Relaxed point defects in RbSrBO3 (P63/mmc)

Each is one defect in a periodic cell, named by the atoms that it adds and removes. Nearby atoms may have rearranged, and its site needn't be the most stable one. Unless it was free, the lattice is the bulk crystal's, which may come from another functional.

O in place of one Sr atom (B12O37Rb12Sr11, charge -3, atomic moments summing to 0.8 μB), loosely relaxed in r2SCAN:
72
Lattice="8.5723 4.9492 0 0 9.8984 0 0 0 13.2756" pbc="T T T"
O 0.008 9.334 0.611
Rb 0.003 2.989 1.288
Rb 5.972 13.332 1.348
Rb 2.609 8.379 1.366
O 3.014 3.126 1.562
O 1.199 5.709 1.561
O 4.374 5.989 1.584
O 5.568 8.074 1.562
O 7.381 10.655 1.55
O 4.208 10.941 1.592
B 3.055 1.77 1.876
B 0.002 6.331 1.898
B 5.525 6.718 1.876
O 1.968 1.163 2.428
O 6.607 6.11 2.437
O 8.568 12.476 2.552
Sr 0.002 9.856 3.156
Sr 2.856 4.952 3.28
Sr 5.727 9.896 3.28
B 0.005 3.334 4.998
B 5.695 3.292 4.991
O 1.208 4.042 4.969
O 4.48 3.981 4.96
O 2.897 6.846 4.96
B 2.886 8.241 4.989
O 4.101 8.93 4.956
O 7.373 8.99 4.971
O 5.685 11.795 4.962
Rb 2.82 1.632 5.101
O 0.005 1.96 5.107
O 6.884 3.981 5.114
Rb 5.763 6.584 5.108
O 1.697 8.931 5.112
Rb 0.008 6.646 5.19
Sr 0.005 0.026 6.591
Sr 2.862 4.961 6.608
Sr 5.716 9.907 6.607
O 1.671 0.994 8.171
B 2.87 1.68 8.244
Rb 5.746 3.343 8.162
O 1.206 5.897 8.245
O 4.495 5.937 8.247
O 6.905 5.943 8.169
B 0.001 6.6 8.247
B 5.707 6.628 8.245
O 0.002 7.98 8.165
Rb 2.827 8.291 8.16
O 7.369 10.845 8.248
O 4.081 10.886 8.243
O 2.88 3.075 8.256
Rb 0.002 3.285 8.259
O 5.697 8.023 8.258
Sr 2.85 4.976 9.921
Sr 5.722 9.928 9.926
Sr 0.001 9.898 9.959
O 6.664 3.871 10.9
O 1.911 8.824 10.895
O 0.002 2.112 11.117
B 5.554 3.223 11.362
B 0.001 3.453 11.416
B 3.018 8.174 11.361
O 4.377 3.925 11.597
O 1.202 4.13 11.581
O 2.989 6.805 11.609
O 4.197 8.874 11.601
O 7.371 9.079 11.576
O 5.584 11.753 11.611
Rb 5.912 6.463 11.994
Rb 0.002 6.95 12.042
Rb 2.661 11.408 12.003
Sr 2.858 4.953 13.226
Sr 5.716 9.896 13.225
